Relaxed structures: P-6m2 WN(0001) on I41md NbP(001)

5 cells of WN(0001) on 3 of NbP(001), with [10-10] along [1-10]; the film is strained by −0.5% and −4.3% in the plane and +1.9% along its normal. The learned potential PET-MAD placed the film on the substrate, for up to three pairs of terminations. DFT then relaxed up to 6 Å on each side of the interface, with the rest of the substrate held and the rest of the film rigid, and the same atoms of each slab alone.

The interface (20 N, 15 Nb, 15 P and 20 W atoms), relaxed in r2SCAN+rVV10:
70
Lattice="3.3343 3.3343 0 -6.6686 3.3343 0 0 0 38.4" pbc="T T F"
P -1.667 1.659 6.905
P -5.001 4.993 6.905
P -1.667 4.993 6.905
Nb -3.331 3.326 7.788
Nb 0.003 3.326 7.788
Nb -3.331 6.66 7.788
P 0.002 1.66 9.725
P -3.333 4.994 9.725
P 0.002 4.994 9.725
Nb -5 3.328 10.691
Nb -1.666 3.328 10.691
Nb 1.668 3.328 10.691
P 0 0 12.581
P -3.334 3.334 12.581
P 0 3.334 12.581
Nb -1.667 1.667 13.524
Nb 1.667 1.667 13.524
Nb -1.667 5.002 13.524
P -5.009 3.341 15.421
P -1.679 3.339 15.423
P 1.653 3.324 15.42
Nb -3.345 1.674 16.351
Nb -0.021 1.656 16.362
Nb -3.338 5.01 16.367
P -1.717 1.609 18.282
P 1.625 1.65 18.291
P -1.617 5.071 18.29
Nb -0.079 3.288 19.209
Nb 3.302 3.302 19.209
Nb -3.274 3.401 19.224
W -4.356 2.466 21.499
W 0.292 1.188 21.624
W 1.015 3.802 21.603
W -3.696 5.153 21.649
W -1.677 3.136 21.689
N -1.205 1.615 23.148
N 1.45 2.298 23.14
N -3.274 3.572 23.072
N -0.552 4.277 23.149
N -2.554 6.261 23.127
W 0.332 1.145 24.541
W -4.351 2.479 24.524
W 0.986 3.828 24.55
W -1.675 3.16 24.564
W -3.664 5.144 24.555
N -1.221 1.606 25.995
N 1.449 2.264 25.997
N -3.226 3.603 26.007
N -0.558 4.264 26.032
N -2.559 6.269 26.03
W 0.329 1.139 27.474
W -4.339 2.473 27.474
W -1.672 3.14 27.474
W 0.996 3.807 27.474
W -3.672 5.14 27.474
N -1.211 1.597 28.873
N 1.456 2.263 28.873
N -3.212 3.597 28.873
N -0.544 4.264 28.873
N -2.545 6.265 28.873
W 0.354 1.159 30.397
W -4.314 2.493 30.397
W -1.646 3.159 30.397
W 1.021 3.826 30.397
W -3.647 5.16 30.397
N -1.184 1.622 31.556
N 1.484 2.289 31.556
N -5.852 2.956 31.556
N -3.184 3.623 31.556
N -0.517 4.29 31.556

The strained slab of P-6m2 WN(0001) alone (20 N and 20 W atoms), relaxed in r2SCAN+rVV10:
40
Lattice="3.3343 3.3343 0 -6.6686 3.3343 0 0 0 23.04" pbc="T T F"
W 0.284 1.163 6.526
W -4.384 2.496 6.526
W -1.716 3.163 6.526
W 0.951 3.83 6.526
W -3.717 5.164 6.526
N -1.252 1.628 7.984
N 1.416 2.295 7.984
N -5.92 2.961 7.984
N -3.252 3.628 7.984
N -0.585 4.295 7.984
W 0.29 1.173 9.428
W -4.378 2.506 9.428
W -1.711 3.173 9.428
W 0.956 3.84 9.428
W -3.711 5.174 9.428
N -1.253 1.61 10.923
N 1.415 2.277 10.923
N -3.253 3.61 10.923
N -0.586 4.277 10.923
N -2.587 6.278 10.923
W 0.292 1.149 12.368
W -4.376 2.483 12.368
W -1.708 3.15 12.368
W 0.959 3.817 12.368
W -3.709 5.15 12.368
N -1.247 1.606 13.767
N 1.42 2.273 13.767
N -3.248 3.607 13.767
N -0.581 4.274 13.767
N -2.581 6.274 13.767
W 0.318 1.169 15.291
W -4.35 2.503 15.291
W -1.683 3.169 15.291
W 0.984 3.836 15.291
W -3.684 5.17 15.291
N -1.22 1.632 16.45
N 1.447 2.299 16.45
N -5.888 2.966 16.45
N -3.221 3.633 16.45
N -0.554 4.3 16.45

The interface (20 N, 15 Nb, 15 P and 20 W atoms), relaxed in r2SCAN+rVV10:
70
Lattice="3.3343 3.3343 0 -6.6686 3.3343 0 0 0 38.4" pbc="T T F"
P -1.667 1.659 7.204
P -5.001 4.993 7.204
P -1.667 4.993 7.204
Nb -3.331 3.326 8.087
Nb 0.003 3.326 8.087
Nb -3.331 6.66 8.087
P 0.002 1.66 10.024
P -3.333 4.994 10.024
P 0.002 4.994 10.024
Nb -5 3.328 10.989
Nb -1.666 3.328 10.989
Nb 1.668 3.328 10.989
P 0 0 12.88
P -3.334 3.334 12.88
P 0 3.334 12.88
Nb -1.667 1.667 13.823
Nb 1.667 1.667 13.823
Nb -1.667 5.002 13.823
P -5.011 3.337 15.732
P -1.666 3.328 15.732
P 1.662 3.335 15.727
Nb -0.003 1.667 16.704
Nb -3.341 4.999 16.675
Nb -0.002 4.999 16.678
P -1.689 4.983 18.546
P -1.706 1.582 18.577
P 1.719 1.718 18.585
Nb -3.339 3.298 19.517
Nb -6.593 3.326 19.603
Nb -0.099 3.336 19.615
N 0.012 1.747 21.269
N -4.69 3.122 21.256
N -2.015 3.731 21.265
N 0.638 4.377 21.341
N -4.007 5.763 21.355
W -1.135 0.632 22.593
W -3.138 2.618 22.574
W -0.479 3.279 22.612
W -5.126 4.639 22.582
W -2.454 5.293 22.566
N -0.011 1.744 24.023
N -4.68 3.078 23.996
N -2.025 3.747 23.997
N 0.646 4.412 24.013
N -4.009 5.751 24.005
W -1.119 0.612 25.516
W -3.12 2.625 25.509
W -0.457 3.299 25.525
W -5.109 4.625 25.514
W -2.461 5.291 25.503
N 0.014 1.738 26.992
N -4.654 3.072 26.992
N -1.986 3.739 26.992
N 0.681 4.406 26.992
N -3.987 5.74 26.992
W -1.102 0.622 28.465
W -3.102 2.623 28.465
W -0.435 3.289 28.465
W -5.103 4.623 28.465
W -2.435 5.29 28.465
N 0.02 1.74 29.875
N -4.648 3.074 29.875
N -1.98 3.741 29.875
N 0.687 4.408 29.875
N -3.981 5.741 29.875
W -1.109 0.615 31.318
W -3.11 2.616 31.318
W -0.442 3.283 31.318
W -5.11 4.616 31.318
W -2.443 5.283 31.318

The strained slab of P-6m2 WN(0001) alone (20 N and 20 W atoms), relaxed in r2SCAN+rVV10:
40
Lattice="3.3343 3.3343 0 -6.6686 3.3343 0 0 0 23.04" pbc="T T F"
N -0.01 1.742 6.573
N -4.678 3.076 6.573
N -2.011 3.743 6.573
N 0.657 4.41 6.573
N -4.011 5.743 6.573
W -1.145 0.608 7.73
W -3.146 2.608 7.73
W -0.478 3.275 7.73
W -5.147 4.609 7.73
W -2.479 5.276 7.73
N -0.041 1.725 9.253
N -4.709 3.059 9.253
N -2.041 3.726 9.253
N 0.626 4.393 9.253
N -4.042 5.726 9.253
W -1.157 0.609 10.665
W -3.158 2.61 10.665
W -0.49 3.276 10.665
W -5.158 4.61 10.665
W -2.491 5.277 10.665
N -0.032 1.737 12.124
N -4.7 3.07 12.124
N -2.033 3.737 12.124
N 0.635 4.404 12.124
N -4.033 5.738 12.124
W -1.148 0.62 13.597
W -3.149 2.621 13.597
W -0.481 3.288 13.597
W -5.149 4.621 13.597
W -2.482 5.288 13.597
N -0.026 1.738 15.007
N -4.694 3.072 15.007
N -2.027 3.739 15.007
N 0.641 4.406 15.007
N -4.027 5.739 15.007
W -1.156 0.613 16.45
W -3.156 2.614 16.45
W -0.489 3.281 16.45
W -5.157 4.614 16.45
W -2.489 5.281 16.45
